Relaxed surfaces of Hg2CuAlTe4 (I-4)

Miller indices refer to the conventional cell with roughly a = 6.3 Å, c = 12.5 Å. A slab's termination, or an adsorbate's site, needn't be the most stable one. Unless it was free, the lattice is the bulk crystal's, which may come from another functional.

A (102) slab (5 Al, 5 Cu, 10 Hg and 20 Te atoms), relaxed in r2SCAN+rVV10 with the first 8 atoms held:
40
Lattice="6.2823 0 0 0 17.645 0 0 0 23.3678" pbc="T T F"
Te 4.737 15.548 11.541
Te 4.916 2.1 11.65
Te 4.508 10.958 11.614
Al 0 4.349 11.658
Hg 0 8.76 11.658
Hg 0 13.171 11.658
Cu 0 17.583 11.658
Te 4.686 6.435 11.827
Te 4.631 2.413 6.815
Te 4.713 6.642 7.023
Te 4.555 10.867 7.118
Te 4.424 15.459 7.169
Hg 5.885 0.202 7.795
Cu 5.729 4.451 7.755
Al 5.816 8.779 7.893
Hg 5.859 13.19 7.876
Hg 3.339 2.269 9.256
Cu 3.262 10.962 9.347
Te 1.341 4.329 9.404
Hg 3.185 6.451 9.395
Te 1.638 8.934 9.357
Al 3.118 15.418 9.431
Te 1.827 13.112 9.473
Te 1.634 17.572 9.661
Te 1.634 4.54 13.734
Te 1.484 17.452 13.755
Hg 3.105 2.147 13.852
Te 1.788 8.661 13.854
Al 3.129 10.939 13.904
Cu 3.295 6.553 14.017
Te 1.515 13.022 14.023
Hg 3.322 15.154 13.962
Al 5.848 17.475 15.441
Hg 5.789 4.367 15.5
Hg 5.786 8.699 15.484
Cu 5.764 13.169 15.48
Te 4.494 11.1 16.097
Te 4.627 1.917 16.295
Te 4.364 6.513 16.335
Te 4.804 15.33 16.346

A (110) slab (6 Al, 6 Cu, 12 Hg and 24 Te atoms), relaxed in r2SCAN+rVV10:
48
Lattice="8.8846 0 0 0 12.3885 0 0 0 27.5869" pbc="T T F"
Te 0.094 4.891 6.894
Te 4.715 11.17 7.006
Cu 1.44 3.263 8.033
Hg 3.164 9.328 8.018
Te 6.848 7.848 8.994
Al 8.781 6.007 9.117
Te 2.195 1.26 9.181
Te 6.451 1.868 9.163
Al 4.583 0.031 9.272
Te 2.113 7.543 9.687
Hg 4.748 6.403 9.936
Hg 8.428 0.253 9.991
Hg 1.987 2.99 11.356
Te 8.635 4.662 11.417
Te 4.366 10.849 11.421
Cu 6.68 2.969 11.474
Hg 6.611 9.103 11.515
Cu 2.356 9.264 11.58
Te 0.173 10.64 11.746
Te 4.519 4.384 11.773
Te 6.836 1.512 13.608
Te 2.395 7.791 13.704
Hg 4.4 0.018 13.808
Al 4.411 6.087 13.782
Hg 0.042 6.213 13.779
Al 0.031 12.281 13.805
Te 2.048 1.597 13.883
Te 6.491 7.706 13.979
Te 4.269 4.445 15.841
Te 8.808 10.578 15.814
Cu 2.086 3.07 16.007
Hg 6.716 2.909 16.072
Cu 6.647 9.163 16.113
Te 0.076 4.654 16.166
Hg 2.456 9.184 16.231
Te 4.692 10.857 16.17
Hg 4.899 6.448 17.596
Hg 8.579 0.208 17.651
Te 2.329 1.349 17.9
Al 8.744 6.225 18.315
Te 2.247 7.454 18.406
Te 6.876 8.062 18.424
Al 4.546 12.201 18.47
Te 6.479 1.653 18.593
Hg 1.278 3.133 19.568
Cu 3.003 9.457 19.553
Te 8.612 4.976 20.581
Te 4.348 11.085 20.693

A (102) slab (10 Al, 10 Cu, 20 Hg and 40 Te atoms), relaxed in r2SCAN+rVV10 with the first 32 atoms held:
80
Lattice="6.2823 0 0 0 35.29 0 0 0 25.287" pbc="T T F"
Te 1.367 4.373 11.328
Te 1.596 8.962 11.255
Te 1.367 22.018 11.328
Te 1.596 26.607 11.255
Hg 3.141 2.174 11.372
Hg 3.141 6.586 11.372
Cu 3.141 10.997 11.372
Te 1.774 13.159 11.364
Al 3.141 15.408 11.372
Hg 3.141 19.819 11.372
Hg 3.141 24.231 11.372
Cu 3.141 28.642 11.372
Te 1.774 30.804 11.364
Al 3.141 33.053 11.372
Te 1.545 17.494 11.541
Te 1.545 35.139 11.541
Te 4.508 10.958 13.534
Te 4.737 15.548 13.46
Te 4.508 28.603 13.534
Te 4.737 33.193 13.46
Te 4.916 2.1 13.569
Al 0 4.349 13.577
Hg 0 8.76 13.577
Hg 0 13.171 13.577
Cu 0 17.583 13.577
Te 4.916 19.745 13.569
Al 0 21.994 13.577
Hg 0 26.405 13.577
Hg 0 30.816 13.577
Cu 0 35.228 13.577
Te 4.686 6.435 13.746
Te 4.686 24.08 13.746
Te 1.001 2.398 7.887
Te 3.841 2.481 8.661
Te 4.486 20.094 8.896
Te 4.77 6.407 9.008
Te 4.684 24.291 8.978
Te 4.482 10.736 9.128
Te 4.398 15.405 9.085
Te 4.488 28.562 9.122
Te 4.429 33.237 9.063
Hg 6.099 0.246 9.236
Cu 6.043 4.124 9.287
Hg 5.763 17.853 9.693
Cu 5.692 22.102 9.75
Hg 5.808 30.926 9.741
Al 5.786 8.614 9.781
Hg 5.773 13.089 9.778
Al 5.764 26.449 9.797
Te 1.819 4.17 15.564
Te 1.489 17.461 15.667
Te 1.635 22.169 15.657
Te 1.509 35.232 15.69
Te 1.775 8.605 15.779
Al 3.112 10.907 15.809
Hg 3.143 19.795 15.796
Te 1.791 26.291 15.763
Al 3.142 28.568 15.825
Hg 3.133 32.893 15.817
Cu 3.184 6.383 15.87
Te 1.499 12.993 15.941
Hg 3.287 15.149 15.863
Cu 3.297 24.184 15.936
Te 1.502 30.627 15.936
Hg 4.145 1.482 16.365
Hg 6.173 5.103 17.105
Al 5.695 34.863 17.053
Hg 5.755 8.767 17.384
Cu 5.742 13.164 17.386
Al 5.852 17.47 17.352
Hg 5.797 22.002 17.428
Hg 5.795 26.319 17.395
Cu 5.75 30.749 17.388
Te 4.443 11.12 18.027
Te 4.477 28.695 18.037
Te 4.284 6.533 18.225
Te 4.787 15.327 18.241
Te 4.645 19.547 18.241
Te 4.702 32.871 18.236
Te 4.361 24.14 18.256

A (101) slab (6 Al, 6 Cu, 12 Hg and 24 Te atoms), relaxed in r2SCAN+rVV10 with the first 22 atoms held:
48
Lattice="7.6225 0 0 -2.4447 11.4482 0 0 0 31.0692" pbc="T T F"
Te 0.067 1.666 11.867
Te 2.656 7.39 11.867
Hg 5.034 1.171 12.733
Hg 0 6.895 12.733
Te 3.84 3.658 13.394
Te -1.194 9.382 13.394
Hg 1.222 2.895 14.134
Hg 3.811 8.619 14.134
Te -0.08 5.235 15.032
Te 2.509 10.959 15.032
Al 5.034 4.618 15.535
Al 0 10.343 15.535
Te 1.062 1.02 16.241
Te 3.651 6.744 16.241
Cu 6.256 0.618 16.935
Cu 1.222 6.342 16.935
Te 5.101 2.837 17.47
Te 0.067 8.561 17.47
Hg 2.445 2.342 18.336
Hg 5.034 8.066 18.336
Te 1.251 4.829 18.998
Te 3.84 10.553 18.998
Te 1.711 8.364 7.542
Te 6.356 2.712 7.757
Hg 7.166 0.27 8.339
Hg -0.113 7.029 8.897
Te 2.389 4.281 9.141
Hg 3.926 2.028 9.177
Te 5.244 9.399 9.437
Al 2.641 9.08 9.844
Al 0.052 3.467 9.978
Te 6.143 5.52 10.67
Te 1.216 11.201 10.666
Cu 3.588 5.079 11.264
Cu -1.289 10.847 11.285
Hg 1.17 9.876 19.731
Hg 6.353 3.901 19.903
Te 4.908 6.358 20.558
Te 2.395 0.752 20.662
Al 7.453 0.215 21.129
Al 2.441 5.564 21.245
Te 0.904 7.758 21.719
Cu 3.732 2.425 22.032
Cu -1.643 8.067 22.025
Te 6.234 2.28 22.106
Hg 2.983 9.017 22.78
Te 2.454 4.151 23.282
Te 5.328 10.114 23.295

A (103) slab (3 Al, 3 Cu, 6 Hg and 12 Te atoms), relaxed in r2SCAN+rVV10 with the first 10 atoms held:
24
Lattice="6.2823 0 0 -3.1412 11.277 0 0 0 24.1975" pbc="T T F"
Cu 0 11.131 10.166
Te 1.774 1.976 10.581
Al 3.141 4.18 11.029
Te 1.545 6.193 11.602
Hg 3.141 8.506 11.891
Te 1.367 10.67 12.278
Hg 0 1.555 12.754
Te 4.737 3.908 13.104
Cu 0 5.881 13.617
Te -1.367 8.003 14.032
Te 1.744 7.218 7.04
Te 4.486 0.126 7.952
Al 2.64 9.216 8.254
Te 4.342 4.645 8.747
Hg -0.518 2.299 9.032
Hg 0.052 6.605 9.131
Te -1.504 9.093 9.695
Al -0.016 10.26 14.506
Hg 2.697 3.948 14.854
Te 1.683 1.126 15.014
Hg 2.634 7.751 15.606
Te 0.993 5.555 16.049
Cu 2.944 11.253 15.984
Te 1.172 9.858 16.802
